Relaxed structures from a DFT study of a proton bound to O at the 180° domain wall on (010) in polar orthorhombic (Pca21) Hf0.5Zr0.5O2

They can include metastable forms and reference structures, such as a clean host or a free molecule. Learned potentials proposed many of the starting structures, and made any amorphous part.

The defect with the wall at one place (HHf36O144Zr36, charge +1), relaxed in r2SCAN+rVV10:
217
Lattice="5.0629 5.2509 0 -5.0629 5.2509 0 -0.0001 0.0004 45.5355" pbc="T T T"
O -3.784 6.337 0.015
O 1.279 6.337 0.015
Hf 0.06 2.576 1.222
Zr -2.43 5.362 1.249
Zr 2.633 5.362 1.25
Hf 0.06 7.827 1.222
O 1.778 1.965 2.239
O 1.778 7.216 2.239
O -0.75 0.836 2.281
O -0.75 6.087 2.28
O -0.848 3.502 2.777
O -3.38 4.548 2.83
O 1.683 4.548 2.83
O -0.848 8.753 2.778
Zr -2.542 2.813 3.891
Zr 2.521 2.813 3.891
Hf -0.013 5.151 3.909
Hf -0.013 10.402 3.909
O -1.247 1.477 4.897
O -3.792 6.489 4.894
O 1.27 6.489 4.894
O -1.247 6.728 4.897
O 1.263 3.874 5.248
O -1.251 4.089 5.246
O 3.812 4.089 5.246
O 1.263 9.125 5.248
Hf 0.007 2.51 6.256
Zr -2.524 5.45 6.264
Zr 2.539 5.45 6.264
Hf 0.007 7.761 6.256
O 1.814 1.986 7.242
O 1.814 7.237 7.242
O -0.707 0.771 7.268
O -0.707 6.022 7.268
O -0.708 3.398 7.928
O -0.708 8.649 7.928
O -3.249 4.609 7.954
O 1.814 4.609 7.954
Zr -2.52 2.821 8.939
Zr 2.543 2.821 8.939
Hf 0.009 5.134 8.945
Hf 0.009 10.385 8.945
O -1.243 1.46 9.949
O -3.791 6.495 9.947
O 1.272 6.495 9.947
O -1.243 6.711 9.949
O 1.274 3.861 10.302
O -1.242 4.096 10.299
O 3.821 4.096 10.299
O 1.274 9.112 10.302
Hf -0.003 2.518 11.291
Zr -2.533 5.432 11.312
Zr 2.53 5.432 11.312
Hf -0.003 7.769 11.291
O -0.829 0.863 12.416
O 1.701 1.919 12.362
O -0.829 6.114 12.416
O 1.701 7.17 12.362
O -0.737 3.451 12.917
O -0.737 8.702 12.917
O -3.27 4.583 12.96
O 1.792 4.583 12.96
Zr -2.412 2.719 13.953
Hf -4.992 5.186 13.982
Hf 0.071 5.186 13.982
Zr -2.412 7.97 13.953
O -1.246 1.47 15.192
O 1.292 3.69 15.178
O -1.222 4.173 15.219
O 3.841 4.173 15.219
O -3.801 6.394 15.229
O 1.262 6.394 15.229
O -1.246 6.721 15.192
O 1.292 8.941 15.178
Hf -0.021 2.685 16.395
Zr -2.595 5.144 16.418
Zr 2.467 5.144 16.418
Hf -0.02 7.936 16.395
O -1.753 3.278 17.435
O -1.753 8.529 17.436
O 0.775 4.429 17.476
O 0.775 9.68 17.476
O 0.831 1.778 18.009
O 0.831 7.029 18.009
O -1.697 5.932 18.057
O 3.366 5.932 18.057
Hf 0.033 0.103 19.089
Hf 0.033 5.354 19.089
Zr -2.5 7.687 19.068
Zr 2.563 7.687 19.068
O 1.282 3.781 20.101
O -1.234 4.001 20.098
O 3.829 4.001 20.099
O 1.282 9.032 20.101
O -1.251 1.371 20.462
O -3.799 6.412 20.461
O 1.264 6.412 20.461
O -1.252 6.621 20.462
Hf 0.02 2.737 21.432
Zr -2.514 5.047 21.436
Zr 2.549 5.047 21.437
Hf 0.019 7.988 21.432
O -1.798 3.255 22.438
O -1.798 8.506 22.44
O 0.722 4.477 22.465
O 0.724 9.727 22.466
O 0.713 1.859 23.146
O 0.712 7.109 23.145
O -1.809 5.871 23.173
O 3.255 5.872 23.172
Hf 0.019 0.117 24.126
Hf 0.017 5.366 24.126
Zr -2.515 7.662 24.117
Zr 2.547 7.664 24.114
O 1.283 3.799 25.13
O -1.232 3.973 25.131
O 3.83 3.976 25.13
O 1.282 9.05 25.131
O -1.256 1.353 25.522
O -3.804 6.421 25.527
O 1.261 6.42 25.521
O -1.255 6.606 25.524
Hf 0.015 2.736 26.461
Zr -2.513 5.035 26.472
Zr 2.554 5.042 26.462
Hf 0.021 7.989 26.46
O -1.805 3.251 27.482
O 0.728 4.467 27.496
O -1.802 8.508 27.483
O 0.716 9.724 27.511
O 0.688 1.862 28.201
O -1.83 5.872 28.212
O 3.232 5.871 28.22
O 0.698 7.115 28.183
Hf 0.016 5.363 29.133
Zr -2.552 7.679 29.141
Hf -0.011 0.11 29.157
Zr 2.529 7.664 29.169
O -1.236 3.979 30.144
O 1.259 3.789 30.18
O 3.807 3.991 30.182
O 1.266 9.044 30.222
O 1.229 6.411 30.544
O -1.276 6.606 30.532
O -1.276 1.361 30.587
O -3.838 6.391 30.608
Hf -0.013 2.772 31.536
Zr -2.433 5.056 31.487
Hf -0.04 7.94 31.484
Zr 2.501 5.05 31.55
H -4.787 5.332 31.949
O -1.88 3.291 32.505
O 0.638 4.527 32.535
O -1.865 8.51 32.507
O 0.571 9.846 32.514
O 0.631 1.869 33.246
O -1.855 5.912 33.228
O 0.669 7.192 33.211
O 3.204 5.906 33.266
Zr -2.572 7.709 34.234
Zr 2.505 7.704 34.24
Hf -0.035 5.414 34.25
Hf -0.067 0.198 34.394
O 1.207 3.845 35.204
O -1.302 4.025 35.204
O 3.742 4.026 35.231
O 1.203 9.117 35.168
O -1.291 1.397 35.629
O -3.831 6.495 35.642
O 1.228 6.48 35.588
O -1.289 6.651 35.581
Hf -0.027 2.804 36.618
Zr -2.553 5.083 36.614
Zr 2.474 5.08 36.63
Hf -0.036 8.035 36.6
O -1.865 3.293 37.556
O 0.654 4.535 37.589
O -1.862 8.538 37.565
O 0.659 9.784 37.567
O 0.663 1.904 38.28
O -1.844 5.926 38.29
O 3.212 5.919 38.298
O 0.675 7.146 38.26
Hf -0.025 0.153 39.298
Hf -0.028 5.412 39.314
Zr -2.559 7.715 39.303
Zr 2.507 7.714 39.299
O 1.22 3.832 40.27
O -1.295 4.037 40.268
O 3.769 4.037 40.271
O 1.219 9.079 40.264
O -1.272 1.414 40.633
O -3.82 6.444 40.631
O 1.244 6.451 40.632
O -1.273 6.667 40.634
Hf -0.004 2.764 41.65
Zr -2.54 5.1 41.669
Zr 2.526 5.101 41.668
Hf -0.003 8.019 41.651
O -1.739 3.34 42.671
O -4.272 4.445 42.717
O 0.791 4.446 42.717
O -1.738 8.592 42.672
O 0.747 1.843 43.259
O -1.779 5.939 43.295
O 3.284 5.939 43.297
O 0.747 7.095 43.259
Hf -0.047 0.091 44.343
Zr 2.45 2.546 44.323
Hf -0.046 5.342 44.341
Zr 2.45 7.797 44.323
O -1.237 1.571 45.518
O 1.236 3.791 45.505
O -1.275 4.118 45.528
O 3.788 4.118 45.529
O -1.238 6.822 45.517
O 1.236 9.042 45.504

The defect with the wall at one place (HHf36O144Zr36, charge +1), relaxed in r2SCAN+rVV10:
217
Lattice="5.0629 5.2509 0 -5.0629 5.2509 0 -0.0001 0.0004 45.5355" pbc="T T T"
O 1.227 3.783 -0.003
O -1.281 4.112 0.038
O 3.782 4.112 0.039
O -3.875 6.331 0.02
O 1.188 6.331 0.02
O 1.227 9.034 -0.003
Hf -0.004 2.567 1.191
Zr -2.493 5.363 1.211
Zr 2.569 5.363 1.213
Hf -0.005 7.818 1.191
O 1.732 1.978 2.237
O 1.733 7.229 2.236
O -0.797 6.073 2.276
O 4.267 6.073 2.277
O -0.837 3.471 2.817
O -0.837 8.72 2.818
O -3.373 4.575 2.863
O 1.69 4.576 2.864
Zr -2.573 2.82 3.863
Zr 2.49 2.815 3.865
Hf -0.045 5.152 3.885
Hf -0.042 10.402 3.884
O -1.292 1.472 4.903
O -3.838 6.501 4.9
O 1.225 6.508 4.898
O -1.292 6.722 4.904
O 1.247 3.887 5.265
O -1.269 4.091 5.264
O 3.795 4.092 5.265
O 1.248 9.135 5.27
Hf -0.021 2.516 6.227
Zr -2.553 5.456 6.24
Zr 2.512 5.464 6.222
Hf -0.024 7.766 6.23
O 1.807 2.004 7.229
O 1.797 7.25 7.245
O -0.726 0.778 7.271
O -0.716 6.022 7.263
O -0.705 3.39 7.944
O -0.705 8.646 7.949
O -3.247 4.633 7.994
O 1.82 4.638 7.973
Zr -2.543 2.834 8.923
Zr 2.51 2.861 8.905
Hf 0.006 5.132 8.915
Hf -0.027 10.386 8.928
O 1.236 1.301 9.89
O 1.239 6.536 9.943
O -1.274 6.706 9.909
O -1.275 1.455 9.954
O 1.26 3.9 10.332
O -1.246 4.082 10.303
O 3.801 4.081 10.326
O 1.262 9.173 10.364
Zr -2.514 5.503 11.142
Hf -0.01 2.508 11.297
Zr 2.518 5.465 11.288
Hf -0.022 7.76 11.292
O -0.722 0.765 12.333
O 1.83 1.966 12.269
O -0.72 6.007 12.294
O 1.797 7.29 12.3
O -0.707 3.365 12.999
O 1.828 4.628 13.023
O -3.184 4.688 13.043
O -0.694 8.646 12.999
H -2.849 5.409 13.605
Zr -2.538 2.742 14.039
Zr 2.494 2.834 13.993
Hf -0.019 5.108 13.991
Hf 4.928 5.113 14.053
O -3.817 6.453 14.93
O -1.288 6.674 14.948
O -1.284 1.412 15.003
O 1.239 6.471 14.99
O -1.308 4.053 15.345
O 1.205 9.103 15.317
O 1.21 3.852 15.359
O 3.737 4.042 15.385
Hf -0.03 2.482 16.383
Zr -2.564 5.418 16.391
Zr 2.471 5.42 16.41
Hf -0.045 7.722 16.355
O 1.787 1.967 17.309
O -0.735 5.976 17.34
O 4.327 5.978 17.35
O 1.779 7.223 17.323
O -0.763 3.366 18.023
O -0.761 8.609 18.025
O -3.305 4.581 18.054
O 1.75 4.576 18.068
Zr -2.597 2.794 19.07
Zr 2.472 2.793 19.069
Hf -0.069 5.098 19.076
Hf -0.065 10.343 19.068
O -1.307 1.414 20.013
O -3.852 6.481 20.008
O 1.209 6.48 20.013
O -1.306 6.664 20.014
O 1.188 3.859 20.408
O -1.329 4.036 20.402
O 3.734 4.033 20.402
O 1.189 9.11 20.406
Hf -0.063 2.468 21.408
Zr -2.596 5.424 21.418
Zr 2.47 5.423 21.418
Hf -0.063 7.72 21.411
O 1.763 1.964 22.362
O -0.759 5.978 22.39
O 4.305 5.977 22.389
O 1.763 7.215 22.363
O -0.767 3.361 23.069
O -3.311 4.583 23.096
O 1.753 4.583 23.097
O -0.768 8.612 23.07
Zr -2.594 2.793 24.097
Zr 2.468 2.793 24.097
Hf -0.064 5.103 24.102
Hf -0.064 10.354 24.103
O -1.309 1.429 25.074
O -3.857 6.471 25.073
O 1.206 6.471 25.073
O -1.309 6.68 25.074
O 1.19 3.841 25.437
O -1.327 4.061 25.433
O 3.736 4.061 25.434
O 1.19 9.092 25.437
Hf -0.078 2.491 26.447
Hf -0.078 7.742 26.447
Zr -2.607 5.408 26.465
Zr 2.455 5.408 26.465
O 1.652 1.913 27.479
O -0.878 6.067 27.526
O 4.185 6.068 27.526
O 1.652 7.164 27.479
O -0.819 3.417 28.06
O -3.356 4.567 28.098
O 1.707 4.567 28.098
O -0.819 8.667 28.06
Zr -2.516 2.708 29.117
Zr 2.547 2.708 29.117
Hf -0.021 5.167 29.138
Hf -0.021 10.418 29.138
O -1.309 1.463 30.312
O 1.179 3.685 30.318
O -3.862 6.388 30.337
O 1.201 6.388 30.337
O -1.309 6.714 30.312
O 1.179 8.936 30.318
O -1.337 4.167 30.352
O 3.725 4.167 30.352
Hf -0.119 2.678 31.553
Zr -2.692 5.144 31.579
Zr 2.371 5.144 31.579
Hf -0.119 7.929 31.553
O -1.839 3.287 32.574
O 0.689 4.421 32.615
O -1.839 8.538 32.574
O 0.689 9.672 32.615
O 0.781 1.759 33.121
O 0.781 7.01 33.121
O -1.75 5.951 33.173
O 3.313 5.951 33.173
Hf -0.043 0.104 34.241
Hf -0.043 5.355 34.241
Zr -2.576 7.691 34.223
Zr 2.487 7.691 34.223
O 1.197 3.779 35.234
O -1.32 4.013 35.232
O 3.743 4.013 35.232
O 1.197 9.03 35.234
O -1.317 1.379 35.587
O -3.866 6.415 35.585
O 1.197 6.415 35.585
O -1.318 6.63 35.587
Hf -0.055 2.743 36.587
Zr -2.588 5.056 36.595
Zr 2.475 5.056 36.595
Hf -0.055 7.994 36.587
O -1.859 3.269 37.579
O 0.662 4.48 37.606
O -1.859 8.52 37.579
O 0.662 9.731 37.606
O 0.661 1.857 38.266
O -1.861 5.893 38.292
O 3.202 5.893 38.292
O 0.661 7.108 38.266
Hf -0.052 0.12 39.277
Hf -0.053 5.371 39.277
Zr -2.586 7.682 39.27
Zr 2.477 7.682 39.27
O 1.206 3.793 40.288
O -1.31 4.009 40.286
O 3.753 4.009 40.286
O 1.206 9.044 40.288
O -1.316 1.394 40.64
O -3.863 6.405 40.636
O 1.2 6.405 40.636
O -1.316 6.645 40.64
Hf -0.034 2.734 41.622
Zr -2.567 5.073 41.644
Zr 2.496 5.073 41.644
Hf -0.034 7.985 41.622
O -1.726 3.339 42.704
O -1.726 8.59 42.704
O 0.804 4.381 42.759
O 0.804 9.632 42.759
O 0.706 1.797 43.25
O 0.706 7.048 43.25
O -1.824 5.921 43.296
O 3.239 5.921 43.296
Zr 2.377 2.533 44.281
Hf -0.103 5.318 44.313
Hf 4.96 5.318 44.313
Zr 2.378 7.784 44.281
O -1.325 1.566 45.515
O -1.326 6.817 45.514

The defect with the wall at one place (HHf36O144Zr36, charge +1), relaxed in r2SCAN+rVV10:
217
Lattice="5.0629 5.2509 0 -5.0629 5.2509 0 -0.0001 0.0004 45.5355" pbc="T T T"
O -1.251 4.108 0.007
O 3.812 4.108 0.007
O -3.813 6.331 0.008
O 1.249 6.331 0.008
Hf 0.048 2.562 1.194
Zr -2.447 5.353 1.216
Zr 2.616 5.353 1.216
Hf 0.048 7.813 1.194
O 1.773 1.958 2.231
O 1.773 7.21 2.231
O -0.753 0.813 2.269
O -0.753 6.064 2.269
O -0.815 3.467 2.795
O -3.348 4.552 2.843
O 1.715 4.552 2.843
O -0.815 8.718 2.795
Zr -2.535 2.8 3.866
Zr 2.528 2.8 3.866
Hf -0.007 5.138 3.883
Hf -0.007 10.388 3.883
O -1.251 1.458 4.895
O -3.798 6.481 4.893
O 1.265 6.481 4.893
O -1.251 6.709 4.896
O 1.278 3.861 5.25
O -1.237 4.077 5.249
O 3.826 4.077 5.249
O 1.278 9.112 5.25
Hf 0.01 2.498 6.23
Zr -2.521 5.435 6.237
Zr 2.542 5.435 6.237
Hf 0.01 7.749 6.23
O 1.812 1.967 7.243
O 1.812 7.218 7.242
O -0.709 0.764 7.27
O -0.709 6.015 7.27
O -0.691 3.38 7.927
O -0.691 8.631 7.928
O -3.232 4.599 7.954
O 1.831 4.599 7.954
Zr -2.505 2.808 8.912
Zr 2.558 2.808 8.912
Hf 0.024 5.12 8.92
Hf 0.024 10.371 8.92
O -1.24 1.448 9.954
O -3.787 6.479 9.953
O 1.276 6.479 9.951
O -1.24 6.698 9.954
O 1.297 3.838 10.301
O -1.22 4.091 10.296
O 3.843 4.091 10.296
O 1.297 9.09 10.301
Hf 0.008 2.505 11.268
Zr -2.522 5.416 11.29
Zr 2.54 5.417 11.29
Hf 0.008 7.757 11.268
O 1.671 1.877 12.388
O -0.856 6.13 12.44
O 4.205 6.13 12.442
O 1.675 7.132 12.381
O -0.726 3.454 12.9
O 1.805 4.555 12.948
O -0.723 8.706 12.901
O -3.255 4.555 12.952
Zr -2.382 2.701 13.917
Zr -2.379 7.954 13.918
Hf -4.963 5.177 13.955
Hf 0.096 5.173 13.953
O -1.26 1.461 15.208
O 1.336 3.664 15.175
O -1.176 4.157 15.217
O 3.886 4.162 15.215
O 1.251 6.365 15.239
O -1.258 6.713 15.206
O 1.334 8.914 15.178
O -3.817 6.362 15.258
Hf -0.002 2.668 16.374
Zr -2.567 5.12 16.398
Zr 2.5 5.136 16.386
Hf 0.001 7.92 16.371
O -1.721 3.274 17.448
O 0.823 4.397 17.477
O -1.716 8.536 17.45
O 0.811 9.656 17.494
O 0.815 1.771 18.029
O -1.701 5.932 18.044
O 0.834 7.017 17.997
O 3.357 5.925 18.059
Hf 0.037 5.334 19.037
Zr -2.534 7.705 19.034
Hf 0.013 0.082 19.064
Zr 2.547 7.686 19.065
O 1.264 3.757 20.118
O -1.231 4.004 20.077
O 3.813 4.017 20.12
O 1.272 9.011 20.157
O 1.222 6.39 20.439
O -1.284 6.621 20.427
O -1.282 1.381 20.483
O -3.846 6.366 20.513
Zr -2.433 5.063 21.407
Hf -0.044 7.93 21.405
Hf -0.017 2.762 21.458
Zr 2.497 5.056 21.469
H -4.787 5.31 21.863
O -1.87 3.296 22.434
O -1.855 8.513 22.436
O 0.581 9.837 22.439
O 0.649 4.519 22.463
O -1.84 5.918 23.142
O 0.685 7.18 23.125
O 0.645 1.862 23.163
O 3.221 5.911 23.179
Hf -0.031 5.411 24.169
Zr -2.569 7.709 24.151
Zr 2.509 7.703 24.157
Hf -0.063 0.196 24.311
O 1.208 3.843 25.127
O -1.301 4.023 25.125
O 1.204 9.116 25.087
O 3.743 4.025 25.152
O -1.291 1.394 25.548
O 1.229 6.48 25.51
O -1.29 6.648 25.503
O -3.832 6.494 25.564
Hf -0.03 2.804 26.535
Zr -2.555 5.079 26.531
Zr 2.472 5.075 26.547
Hf -0.038 8.035 26.516
O -1.878 3.285 27.47
O 0.641 4.54 27.503
O -1.875 8.53 27.479
O 0.647 9.787 27.48
O 0.653 1.906 28.207
O -1.855 5.919 28.217
O 3.201 5.913 28.225
O 0.664 7.149 28.187
Hf -0.024 0.158 29.217
Hf -0.027 5.417 29.234
Zr -2.558 7.706 29.221
Zr 2.508 7.705 29.218
O 1.223 3.846 30.168
O -1.294 4.018 30.165
O 3.77 4.018 30.168
O 1.222 9.093 30.162
O -1.277 1.388 30.566
O -3.824 6.467 30.565
O 1.239 6.474 30.566
O -1.278 6.64 30.567
Hf -0.023 2.784 31.557
Zr -2.556 5.075 31.566
Zr 2.509 5.077 31.566
Hf -0.022 8.039 31.558
O -1.858 3.28 32.51
O 0.663 4.53 32.537
O -1.858 8.533 32.511
O 0.664 9.78 32.538
O 0.675 1.897 33.233
O 0.675 7.149 33.233
O -1.845 5.911 33.26
O 3.218 5.911 33.261
Zr -2.544 7.701 34.248
Zr 2.519 7.701 34.248
Hf -0.012 0.157 34.254
Hf -0.012 5.407 34.253
O 1.239 3.838 35.208
O -1.277 4.014 35.207
O 3.786 4.014 35.207
O 1.239 9.089 35.208
O -1.268 1.388 35.605
O -3.814 6.464 35.602
O 1.249 6.464 35.602
O -1.268 6.639 35.604
Hf -0.008 2.779 36.587
Zr -2.54 5.075 36.595
Zr 2.522 5.075 36.595
Hf -0.008 8.03 36.587
O -1.832 3.285 37.559
O 0.69 4.517 37.586
O -1.832 8.536 37.559
O 0.69 9.768 37.586
O 0.689 1.891 38.267
O -1.832 5.911 38.293
O 3.231 5.911 38.293
O 0.688 7.141 38.267
Hf -0.011 0.146 39.281
Hf -0.011 5.397 39.281
Zr -2.543 7.703 39.275
Zr 2.52 7.703 39.274
O 1.243 3.819 40.272
O -1.272 4.026 40.27
O 3.792 4.026 40.27
O 1.243 9.07 40.272
O -1.269 1.409 40.632
O -3.815 6.433 40.629
O 1.248 6.433 40.629
O -1.269 6.66 40.632
Hf 0.009 2.755 41.625
Zr -2.525 5.09 41.642
Zr 2.538 5.09 41.642
Hf 0.009 8.006 41.625
O -1.706 3.345 42.682
O -4.239 4.418 42.731
O 0.824 4.418 42.731
O -1.706 8.596 42.682
O 0.744 1.827 43.251
O -1.782 5.933 43.289
O 3.28 5.933 43.29
O 0.744 7.078 43.251
Hf -0.057 0.079 44.314
Zr 2.437 2.539 44.291
Hf -0.057 5.33 44.314
Zr 2.437 7.79 44.291
O -1.267 1.562 45.511
O 1.259 3.785 45.521
O -1.267 6.813 45.511
O 1.259 9.036 45.521

The defect with the wall at one place (HHf36O144Zr36, charge +1), relaxed in r2SCAN+rVV10:
217
Lattice="5.0629 5.2509 0 -5.0629 5.2509 0 -0.0001 0.0004 45.5355" pbc="T T T"
O -1.282 4.097 0.016
O 3.781 4.097 0.016
O -3.828 6.321 0.02
O 1.235 6.321 0.02
Hf 0.028 2.557 1.209
Zr -2.461 5.349 1.235
Zr 2.602 5.349 1.235
Hf 0.028 7.808 1.209
O 1.759 1.962 2.237
O 1.759 7.213 2.236
O -0.769 0.813 2.278
O -0.769 6.064 2.278
O -0.84 3.472 2.8
O -3.373 4.551 2.85
O 1.69 4.551 2.85
O -0.84 8.723 2.8
Zr -2.557 2.802 3.882
Zr 2.506 2.802 3.882
Hf -0.028 5.138 3.901
Hf -0.028 10.389 3.901
O -1.267 1.461 4.9
O -3.814 6.486 4.896
O 1.249 6.486 4.896
O -1.267 6.712 4.899
O 1.255 3.869 5.258
O -1.26 4.075 5.258
O 3.803 4.075 5.258
O 1.255 9.12 5.258
Hf -0.006 2.499 6.245
Hf -0.006 7.75 6.245
Zr -2.536 5.443 6.25
Zr 2.527 5.443 6.25
O 1.815 1.985 7.236
O 1.815 7.236 7.236
O -0.705 0.756 7.263
O -0.705 6.007 7.263
O -0.701 3.381 7.943
O -0.701 8.632 7.943
O -3.243 4.612 7.969
O 1.821 4.612 7.969
Zr -2.532 2.824 8.929
Zr 2.531 2.823 8.93
Hf -0.002 5.121 8.938
Hf -0.002 10.371 8.938
O -1.258 1.437 9.929
O -3.805 6.51 9.926
O 1.258 6.511 9.927
O -1.258 6.688 9.928
O 1.27 3.884 10.32
O -1.246 4.064 10.319
O 3.817 4.064 10.32
O 1.27 9.135 10.321
Hf 0.004 2.495 11.271
Zr -2.528 5.449 11.28
Zr 2.537 5.451 11.278
Hf 0.004 7.747 11.274
O -0.692 0.761 12.306
O 1.831 1.986 12.274
O -0.692 6.011 12.302
O 1.829 7.235 12.28
O -0.67 3.378 12.984
O -3.212 4.617 13.016
O 1.853 4.617 13.011
O -0.668 8.626 12.989
Zr -2.498 2.824 13.961
Zr 2.56 2.822 13.958
Hf 0.029 5.122 13.961
Hf 0.026 10.377 13.97
O -1.234 1.452 14.993
O -3.782 6.503 14.972
O 1.279 6.508 14.983
O -1.233 6.692 14.982
O 1.3 3.874 15.348
O -1.21 4.086 15.348
O 3.848 4.082 15.353
O 1.305 9.122 15.368
Hf 0.031 2.521 16.325
Zr -2.502 5.442 16.309
Zr 2.548 5.44 16.316
Hf 0.027 7.748 16.307
O 1.803 1.946 17.34
O -0.772 0.838 17.417
O -0.75 6.077 17.426
O 1.767 7.189 17.391
O -0.672 3.437 17.992
O -3.188 4.572 18.043
O 1.86 4.569 18.014
O -0.672 8.708 17.964
Zr -2.39 2.726 19.012
Zr 2.671 2.791 18.977
Hf 0.116 5.168 19.022
Hf -0.019 10.379 18.996
H -2.939 5.582 19.145
O -3.39 6.189 19.845
O -0.939 1.548 20.12
O 1.519 6.31 20.125
O -1.007 6.842 20.112
O 1.286 3.614 20.311
O -1.226 4.234 20.332
O 3.805 4.214 20.329
O 1.291 8.913 20.323
Hf -0.042 7.905 21.527
Hf -0.108 2.728 21.566
Zr -2.585 5.187 21.632
Zr 2.448 5.215 21.568
O 1.3 1.591 22.542
O -1.472 3.648 22.764
O -3.973 4.242 22.777
O 1.076 4.236 22.762
O -1.291 6.279 22.814
O 3.774 6.314 22.789
O 1.22 6.82 22.77
O -1.407 8.875 22.758
Hf 4.919 5.21 24.093
Hf -0.081 5.268 24.132
Zr -2.61 7.787 24.051
Zr 2.446 7.793 24.119
O 1.126 3.652 25.217
O -1.393 4.138 25.237
O 3.653 4.114 25.23
O 1.119 8.901 25.237
O -3.935 6.317 25.258
O 1.118 6.335 25.39
O -1.411 6.717 25.389
O 3.657 6.696 25.404
Hf -0.168 2.719 26.545
Zr -2.721 5.109 26.55
Zr 2.364 5.082 26.576
Hf -0.164 7.949 26.558
O -1.91 3.302 27.522
O 3.159 3.299 27.532
O 0.614 4.447 27.549
O 0.604 9.705 27.538
O 0.724 1.776 28.082
O -1.817 5.943 28.148
O 0.704 7.046 28.128
O 3.238 5.945 28.165
Hf -0.083 0.111 29.226
Hf -0.082 5.364 29.23
Zr -2.612 7.68 29.221
Zr 2.45 7.688 29.222
O 1.151 3.785 30.178
O -1.365 4.01 30.184
O 3.7 4.007 30.182
O 1.151 9.041 30.18
O -3.886 6.425 30.541
O 1.178 6.425 30.554
O -1.338 6.621 30.553
O 3.728 6.624 30.553
Hf -0.087 2.75 31.574
Zr -2.621 5.052 31.584
Zr 2.444 5.051 31.582
Hf -0.086 8 31.573
O -1.909 3.257 32.523
O 0.613 4.496 32.549
O -1.909 8.506 32.523
O 0.612 9.747 32.548
O 0.641 1.858 33.227
O 0.638 7.112 33.232
O -1.881 5.89 33.257
O 3.182 5.891 33.257
Hf -0.059 0.127 34.267
Hf -0.058 5.378 34.267
Zr -2.59 7.675 34.262
Zr 2.472 7.675 34.263
O 1.189 3.808 35.215
O -1.327 3.991 35.215
O 3.736 3.991 35.215
O 1.189 9.06 35.216
O -1.311 1.363 35.608
O -3.858 6.436 35.606
O 1.205 6.436 35.607
O -1.311 6.614 35.609
Hf -0.053 2.753 36.603
Zr 2.477 5.05 36.612
Zr -2.586 5.05 36.612
Hf -0.053 8.004 36.603
O -1.876 3.26 37.566
O 0.646 4.493 37.593
O -1.876 8.511 37.566
O 0.646 9.744 37.593
O 0.654 1.865 38.272
O -1.867 5.889 38.299
O 3.196 5.889 38.299
O 0.654 7.116 38.272
Hf -0.046 0.123 39.296
Hf -0.046 5.374 39.296
Zr -2.579 7.681 39.291
Zr 2.484 7.682 39.291
O 1.206 3.798 40.277
O -1.309 4.005 40.277
O 3.754 4.005 40.277
O 1.206 9.049 40.277
O -1.299 1.387 40.639
O -3.846 6.414 40.636
O 1.217 6.414 40.636
O -1.299 6.638 40.639
Hf -0.024 2.736 41.64
Hf -0.024 7.987 41.64
Zr -2.558 5.071 41.66
Zr 2.505 5.071 41.66
O -1.745 3.32 42.684
O 0.783 4.405 42.733
O -1.745 8.571 42.684
O 0.784 9.656 42.733
O 0.721 1.811 43.26
O -1.808 5.911 43.3
O 3.255 5.911 43.3
O 0.721 7.062 43.26
Zr 2.414 2.524 44.308
Hf -0.076 5.317 44.332
Hf 4.987 5.317 44.332
Zr 2.414 7.775 44.308
O -1.279 1.552 45.517
O 1.227 3.775 45.517
O -1.279 6.803 45.517
O 1.227 9.026 45.517
